Relaxed structures from a DFT study of interstitial H in amorphous In-Ga-Zn oxide (In:Ga:Zn = 3:1:1)

They can include metastable forms and reference structures, such as a clean host or a free molecule. Learned potentials proposed many of the starting structures, and made any amorphous part.

A periodic cell (Ga14HIn42O98Zn14, charge -1), relaxed in HSE06:
169
Lattice="12.9117 0 0 0 12.9117 0 0 0 12.9117" pbc="T T T"
O 7.841 2.839 0.041
O 2.417 5.463 0.071
O 10.576 2.986 0.199
O 10.125 7.877 0.303
O 12.075 5.585 0.353
In 12.149 1.737 0.462
O 2.234 8.306 0.509
Zn 8.882 9.398 0.581
O 8.04 12.464 0.742
O 10.93 12.798 0.682
O 8.937 5.578 0.844
O 4.947 8.784 0.876
In 6.09 11.251 0.876
In 3.717 6.901 1.135
O 3.839 11.479 1.134
O 0.804 0.555 1.18
In 7.045 1.466 1.441
In 0.851 5.178 1.437
O 11.996 9.696 1.358
In 3.959 0.775 1.462
Ga 7.12 5.961 1.528
In 12.738 11.634 1.491
O 5.282 5.583 1.631
O 3.015 2.756 1.712
In 9.255 3.67 1.714
In 10.847 6.443 1.735
Zn 0.765 8.622 1.746
O 5.784 0.047 2.246
O 9.28 10.276 2.307
In 9.54 12.468 2.347
O 8.941 1.677 2.558
O 5.777 2.782 2.592
O 0.189 6.942 2.603
O 7.223 7.521 2.599
O 10.779 4.595 2.708
O 1.112 10.456 2.847
In 4.141 4.15 2.876
O 7.755 4.67 2.862
O 2.895 5.895 2.881
In 5.553 8.715 2.936
O 6.431 10.547 2.939
Zn 2.979 11.088 2.886
In 1.523 2.032 3.141
Zn 10.961 9.688 3.062
O 2.904 0.229 3.232
O 11.384 11.806 3.219
O 12.295 1.816 3.255
O 0.829 4.134 3.265
O 10.145 7.482 3.396
O 3.629 9.279 3.358
Zn 8.122 10.244 3.86
Ga 6.655 3.724 3.967
Zn 6.229 12.301 3.982
In 11.825 3.717 4.179
In 1.348 6.119 4.281
In 8.309 7.263 4.346
O 8.267 12.211 4.25
Zn 9.178 2.105 4.435
O 3.187 2.807 4.489
In 12.168 0.157 4.641
O 11.838 9.039 4.687
O 5.2 4.582 4.763
Ga 11.275 7.333 4.871
In 0.726 9.975 4.858
O 7.31 2.312 4.96
O 12.222 5.803 5.073
O 5.595 8.25 5.106
O 1.167 0.925 5.172
In 3.365 0.8 5.261
O 9.982 3.626 5.368
O 7.566 5.747 5.445
O 1.731 7.923 5.398
In 3.641 8.855 5.381
O 8.212 9.11 5.413
O 5.068 12.586 5.441
O 10.412 0.928 5.5
O 2.538 10.667 5.598
Zn 5.723 6.34 5.757
O 12.695 11.521 5.951
In 9.115 12.387 6.145
O 12.473 3.085 6.202
In 3.553 4.026 6.228
O 1.682 5.095 6.248
O 9.976 7.222 6.197
O 3.967 6.17 6.639
Ga 0.877 1.956 6.674
Ga 7.053 2.125 6.733
In 9.057 5.083 6.682
O 10.036 10.764 6.826
Zn 6.583 9.048 6.871
Zn 10.57 2.487 6.984
In 12.634 5.07 7
Ga 9.554 8.932 6.957
O 2.661 2.124 7.078
O 7.622 0.354 7.266
O 5.373 1.72 7.332
In 2.204 7.062 7.412
Ga 2.5 10.665 7.45
In 5.465 12.449 7.507
O 7.983 3.409 7.583
O 3.349 8.999 7.599
O 6.076 7.231 7.682
O 10.855 4.45 7.834
In 11.922 10.912 7.767
O 3.325 12.268 7.761
O 0.189 6.882 7.867
O 5.884 10.5 7.974
O 4.564 4.156 8.128
O 8.227 9.045 8.216
O 0.358 1.261 8.317
O 10.057 1.21 8.372
O 10.964 8.971 8.417
O 0.956 10.324 8.357
Ga 4.824 5.989 8.455
O 8.747 5.76 8.658
In 2.292 0.78 8.865
Ga 5.06 2.6 8.941
In 7.441 7.368 9.245
Zn 7.436 4.268 9.31
O 3.318 6.804 9.264
In 8.133 0.684 9.36
Ga 10.188 4.732 9.542
Zn 4.053 8.684 9.485
In 12.187 7.475 9.599
O 11.794 11.799 9.642
O 6.068 12.761 9.63
In 11.638 1.072 9.745
O 6.145 5.673 9.828
O 3.79 1.734 9.899
O 6.688 2.493 9.903
In 9.778 9.751 10.013
In 6.481 10.705 10.062
O 8.488 11.492 10.206
O 11.296 3.311 10.349
O 5.867 8.723 10.356
In 0.767 10.665 10.44
O 2.159 12.369 10.477
O 0.699 6.142 10.569
O 10.903 6.107 10.574
O 8.73 8.061 10.702
O 2.557 9.237 10.766
O 12.204 9.166 10.781
O 8.839 4.339 10.857
O 9.392 1.109 11.031
In 4.465 0.175 11.16
In 2.3 7.103 11.379
O 12.772 0.958 11.493
In 12.442 4.651 11.508
Zn 5.406 5.559 11.646
O 4.975 11.127 11.67
Zn 6.184 2.701 11.838
Ga 9.357 2.812 11.764
O 4.642 3.827 11.801
In 9.108 6.452 11.9
O 4.328 7.125 11.939
O 10.174 10.261 12.071
In 9.479 12.214 12.125
Ga 1.39 0.122 12.159
Ga 5.999 8.307 12.261
O 2.942 1.1 12.467
In 2.818 3.317 12.584
O 6.932 6.679 12.556
Ga 11.605 8.911 12.594
O 1.112 11.18 12.56
O 5.575 1.057 12.742
O 7.168 9.767 12.712
In 3.187 10.055 12.66
O 0.701 3.368 12.803
H 12.794 7.844 12.806

A periodic cell (Ga14HIn42O98Zn14, charge -1), relaxed in r2SCAN:
169
Lattice="12.9117 0 0 0 12.9117 0 0 0 12.9117" pbc="T T T"
O 7.92 2.84 0
O 0.665 3.345 0.039
O 10.663 3.097 0.113
O 12.296 5.852 0.115
O 10.098 7.925 0.294
O 2.125 8.311 0.5
In 12.087 1.711 0.684
O 10.894 12.75 0.708
O 9.005 5.625 0.806
O 4.881 8.834 0.84
O 8.004 12.451 0.786
In 6.091 11.273 0.869
Zn 8.555 9.011 1.029
In 3.666 6.914 1.084
O 0.827 0.522 1.225
O 3.839 11.5 1.176
O 12.046 9.553 1.3
In 7.049 1.514 1.428
In 0.872 5.146 1.432
In 3.948 0.777 1.473
Ga 7.161 6.031 1.475
In 12.763 11.568 1.479
O 3.041 2.768 1.721
In 9.289 3.704 1.659
In 10.973 6.456 1.65
O 5.325 5.87 1.879
Zn 0.842 8.605 1.905
O 5.789 0.111 2.277
O 7.443 7.722 2.392
O 9.286 10.213 2.384
In 9.522 12.427 2.38
O 8.974 1.701 2.507
O 5.868 2.954 2.517
O 10.948 4.563 2.546
O 0.144 6.92 2.63
O 7.842 4.814 2.848
O 2.781 5.849 2.798
In 4.151 4.183 2.886
In 5.558 8.692 2.87
O 1.11 10.408 2.865
O 6.441 10.554 2.942
Zn 2.992 11.09 2.943
O 12.227 1.819 3.127
In 1.516 2.026 3.121
Zn 10.979 9.609 3.078
O 11.403 11.711 3.193
O 2.897 0.203 3.253
O 0.823 4.103 3.314
O 3.613 9.252 3.333
O 10.218 7.417 3.379
Zn 8.103 10.285 3.944
Ga 6.723 3.856 3.954
Zn 6.255 12.326 3.985
In 11.808 3.751 4.214
In 1.317 6.041 4.343
In 8.345 7.246 4.265
O 8.297 12.24 4.305
Zn 9.16 2.092 4.388
O 3.212 2.799 4.485
In 12.155 0.139 4.568
O 11.822 9.004 4.736
O 5.206 4.603 4.762
O 7.292 2.358 4.9
Ga 11.325 7.259 4.899
In 0.721 9.947 4.901
O 5.644 8.221 5.001
O 1.119 0.948 5.099
O 12.239 5.734 5.224
In 3.338 0.789 5.282
O 9.945 3.634 5.296
O 10.431 0.959 5.441
O 7.568 5.726 5.368
O 1.71 7.913 5.383
In 3.667 8.814 5.366
O 8.213 9.077 5.42
O 5.051 12.563 5.406
O 2.558 10.655 5.589
Zn 5.731 6.342 5.706
O 12.707 11.543 5.943
O 12.434 3.05 6.23
In 3.546 4.008 6.223
O 9.975 7.217 6.196
O 1.697 5.077 6.324
In 9.165 12.472 6.267
In 9.077 5.095 6.638
O 3.965 6.24 6.568
Ga 0.801 1.871 6.672
Ga 6.995 2.171 6.673
Zn 6.587 9.068 6.812
Ga 9.569 8.935 6.901
O 10.056 10.765 6.852
Zn 10.552 2.46 6.969
O 2.585 2.096 7.077
O 7.536 0.396 7.233
O 5.299 1.778 7.266
In 12.749 4.9 7.328
In 2.174 7.096 7.395
Ga 2.518 10.662 7.453
In 5.427 12.47 7.459
O 7.956 3.424 7.553
O 6.104 7.26 7.604
O 3.384 9 7.59
O 3.285 12.3 7.74
O 10.785 4.359 7.817
In 11.964 10.958 7.779
O 5.887 10.509 7.907
O 0.195 6.867 7.979
O 4.546 4.192 8.102
O 8.256 9.081 8.196
O 10.014 1.029 8.258
O 0.265 1.085 8.27
Ga 4.809 6.034 8.376
O 0.972 10.272 8.369
O 11.002 9.017 8.504
O 8.735 5.796 8.613
In 2.245 0.821 8.88
Ga 5.023 2.62 8.914
O 3.289 6.783 9.23
In 7.418 7.389 9.217
In 8.04 0.717 9.34
Zn 7.398 4.296 9.268
O 0.509 4.351 9.535
Ga 10.125 4.744 9.497
Zn 4.015 8.656 9.512
H 1.342 4.837 9.613
In 12.133 7.571 9.624
O 5.928 12.81 9.575
O 11.83 11.732 9.704
In 11.568 0.993 9.769
O 6.113 5.706 9.771
O 3.732 1.831 9.917
O 6.666 2.513 9.874
In 9.568 9.828 9.863
In 6.349 10.75 10.019
O 8.333 11.551 10.172
O 5.866 8.726 10.327
O 10.986 3.151 10.35
O 11.026 6.012 10.541
In 0.799 10.646 10.477
O 2.144 12.418 10.505
O 8.775 8.033 10.641
O 8.768 4.424 10.85
O 2.625 9.359 10.766
O 9.341 1.076 11.003
In 4.415 0.223 11.161
O 12.528 8.916 11.171
In 2.1 7.187 11.359
In 12.346 4.375 11.508
Zn 5.312 5.611 11.547
O 12.701 1.031 11.562
Ga 9.438 2.834 11.654
O 5.013 11.175 11.715
Zn 6.237 2.743 11.836
In 9.106 6.436 11.842
O 10.208 10.381 11.806
O 4.7 3.864 11.881
O 4.272 7.182 11.9
In 9.381 12.216 12.139
Ga 1.329 0.177 12.176
Ga 5.953 8.316 12.237
O 2.914 1.129 12.479
O 6.903 6.673 12.53
In 2.823 3.316 12.57
Ga 11.33 9.155 12.564
O 1.102 11.214 12.584
O 5.58 1.093 12.729
In 3.182 10.075 12.704
O 7.188 9.695 12.782
O 2.422 5.441 12.908

A periodic cell (Ga14HIn42O98Zn14, charge -1), relaxed in HSE06:
169
Lattice="12.9117 0 0 0 12.9117 0 0 0 12.9117" pbc="T T T"
O 2.414 5.418 0.084
O 12.236 5.811 0.135
O 10.617 3.05 0.152
O 10.101 7.925 0.311
O 2.116 8.318 0.518
In 12.086 1.709 0.569
O 10.895 12.745 0.683
O 8.986 5.629 0.831
O 8.016 12.445 0.767
O 4.855 8.78 0.861
In 6.094 11.277 0.857
In 3.647 6.896 1.074
Zn 8.545 8.995 1.056
O 0.786 0.57 1.226
O 3.845 11.502 1.151
O 12.043 9.596 1.294
In 7.059 1.497 1.391
In 0.826 5.141 1.423
In 3.978 0.814 1.471
Ga 7.124 6 1.487
In 12.761 11.602 1.482
O 3.008 2.774 1.725
In 9.278 3.694 1.666
In 10.943 6.442 1.67
O 5.288 5.792 1.817
Zn 0.822 8.622 1.906
O 5.804 0.089 2.24
O 7.4 7.683 2.429
O 9.291 10.217 2.393
In 9.527 12.433 2.356
O 8.957 1.682 2.51
O 5.776 2.849 2.498
O 10.904 4.566 2.585
O 0.135 6.917 2.609
O 7.771 4.711 2.805
In 4.118 4.197 2.875
O 2.818 5.896 2.863
In 5.541 8.717 2.877
O 1.095 10.44 2.876
O 6.44 10.555 2.933
Zn 2.982 11.119 2.913
In 1.488 2.028 3.112
Zn 10.999 9.647 3.071
O 2.903 0.239 3.223
O 12.239 1.828 3.224
O 11.399 11.759 3.189
O 0.812 4.12 3.279
O 10.208 7.418 3.388
O 3.627 9.317 3.362
Ga 6.666 3.735 3.894
Zn 8.096 10.292 3.936
Zn 6.243 12.335 3.97
In 11.816 3.757 4.222
In 1.317 6.056 4.329
In 8.351 7.299 4.288
O 8.292 12.234 4.297
Zn 9.178 2.079 4.395
O 3.181 2.829 4.476
In 12.154 0.147 4.604
O 5.227 4.564 4.732
O 11.864 8.999 4.689
O 7.3 2.316 4.896
Ga 11.33 7.275 4.891
In 0.729 9.971 4.912
O 5.616 8.217 4.993
O 1.138 0.925 5.118
In 3.351 0.832 5.239
O 12.247 5.749 5.207
O 9.962 3.618 5.314
O 7.61 5.777 5.366
O 1.728 7.911 5.378
In 3.657 8.831 5.369
O 8.21 9.103 5.435
O 5.037 12.592 5.4
O 10.418 0.931 5.475
O 2.54 10.647 5.637
Zn 5.746 6.322 5.662
O 12.665 11.524 5.958
O 12.464 3.064 6.243
In 3.55 4.022 6.207
O 10.003 7.25 6.201
In 9.156 12.422 6.233
O 1.699 5.08 6.306
O 3.988 6.198 6.534
In 9.073 5.086 6.634
Ga 0.841 1.892 6.667
Ga 7.027 2.15 6.673
Zn 6.584 9.044 6.822
Ga 9.575 8.93 6.933
O 10.055 10.755 6.887
O 2.635 2.066 7.049
Zn 10.567 2.469 6.981
O 7.585 0.384 7.239
O 5.345 1.744 7.272
In 12.748 4.935 7.307
In 2.204 7.075 7.378
O 7.962 3.426 7.533
Ga 2.532 10.624 7.497
In 5.434 12.468 7.453
O 6.12 7.239 7.595
O 3.397 8.973 7.596
O 10.797 4.389 7.817
In 11.966 10.929 7.812
O 3.329 12.234 7.823
O 5.939 10.528 7.887
O 0.219 6.889 7.954
O 4.582 4.162 8.062
O 8.268 9.043 8.222
O 0.323 1.14 8.283
O 10.044 1.084 8.314
Ga 4.829 6.007 8.339
O 0.976 10.271 8.399
O 8.732 5.784 8.604
O 11.018 9.015 8.56
In 2.28 0.791 8.867
Ga 5.043 2.601 8.899
O 3.322 6.738 9.176
In 7.405 7.361 9.22
In 8.061 0.696 9.342
Zn 7.415 4.287 9.265
O 0.529 4.397 9.499
Ga 10.143 4.779 9.497
H 1.315 4.949 9.585
Zn 3.983 8.578 9.59
O 5.957 12.805 9.569
In 11.616 1.016 9.745
In 12.25 7.581 9.663
O 11.888 11.777 9.695
O 6.112 5.69 9.76
O 3.761 1.795 9.893
O 6.676 2.515 9.867
In 9.545 9.769 9.892
In 6.346 10.748 9.999
O 8.339 11.524 10.163
O 5.863 8.732 10.343
O 11.007 3.184 10.384
O 11.044 6.053 10.52
In 0.808 10.676 10.497
O 2.16 12.432 10.519
O 8.726 7.999 10.668
O 2.623 9.4 10.797
O 8.792 4.445 10.855
O 9.307 1.086 11.018
In 4.43 0.218 11.16
O 12.486 9 11.177
In 12.388 4.449 11.446
In 1.984 7.193 11.384
O 12.726 1.016 11.534
Zn 5.253 5.621 11.515
Ga 9.437 2.847 11.654
O 5.049 11.19 11.713
Zn 6.215 2.76 11.824
O 10.153 10.372 11.817
O 4.658 3.862 11.85
In 9.092 6.428 11.869
O 4.218 7.191 11.879
In 9.383 12.222 12.119
Ga 1.358 0.186 12.177
Ga 5.94 8.297 12.25
O 2.928 1.14 12.49
O 6.877 6.658 12.545
In 2.81 3.326 12.589
Ga 11.307 9.18 12.576
O 1.106 11.248 12.607
O 5.577 1.104 12.719
In 3.183 10.06 12.718
O 7.154 9.667 12.837
O 7.899 2.855 12.906
O 0.654 3.36 12.872
